Relaxed point defects in Na4OBr2 (I4/mmm)

Each is one defect in a periodic cell, named by the atoms that it adds and removes. Nearby atoms may have rearranged, and its site needn't be the most stable one. Unless it was free, the lattice is the bulk crystal's, which may come from another functional.

One Br vacancy (Br17Na36O9, net moment 1 μB), relaxed in r2SCAN:
62
Lattice="-6.7267 -6.7267 -7.4229 -13.4534 0 -14.8457 13.4534 13.4534 0" pbc="T T T"
Na -13.453 -4.479 -17.098
Br -11.218 -2.235 -17.074
Na -8.975 0 -17.098
Br -6.727 2.216 -17.079
Na -4.447 4.447 -17.119
Br -2.216 6.727 -17.079
Na -6.727 4.471 -14.862
O -4.489 4.489 -14.863
Na -4.471 6.727 -14.862
Na -11.213 -4.484 -14.838
Na -8.969 -2.241 -14.838
Na -11.212 0 -14.816
O -8.97 0 -14.837
Na -8.969 2.241 -14.838
Na -4.484 2.241 -14.838
Na -2.241 4.484 -14.838
Na -2.241 8.969 -14.838
O 0 8.97 -14.837
Na 0 11.212 -14.816
Br -11.187 -2.266 -12.618
Na -8.957 0 -12.579
Br -6.727 2.253 -12.614
Na -4.498 4.498 -12.593
Br -2.253 6.727 -12.614
Na 0 8.957 -12.579
Na -6.727 -2.248 -9.675
Br -4.511 0 -9.656
Na -2.28 2.28 -9.696
Br 0 4.511 -9.656
Na 2.248 6.727 -9.675
Br 4.491 8.962 -9.651
Na -4.486 -2.243 -7.415
Na -6.727 0 -7.432
Na -2.256 0 -7.439
O -2.238 2.238 -7.44
Na 0 2.256 -7.439
Na 2.243 4.486 -7.415
Na 0 6.727 -7.432
O 2.243 6.727 -7.414
Na 4.486 6.727 -7.393
O 6.727 6.727 -7.381
Na 6.727 8.968 -7.393
O 6.727 11.21 -7.414
Br -4.461 -4.461 -5.195
Na -2.228 -2.228 -5.17
Br -4.474 0 -5.191
Br 0 0 -5.173
Na -2.228 2.228 -5.17
Na 2.228 2.228 -5.17
Br 0 4.474 -5.191
Br 4.461 4.461 -5.195
Na 2.23 6.727 -5.157
Br 4.461 8.993 -5.195
Na 6.727 11.223 -5.157
Na 6.727 6.727 -5.097
Na 4.447 4.447 -2.273
Na 9.006 9.006 -2.273
Na 0 0 -2.229
Br 2.235 2.235 -2.228
Br 11.218 11.218 -2.228
O 4.489 4.489 -0.017
O 8.964 8.964 -0.017
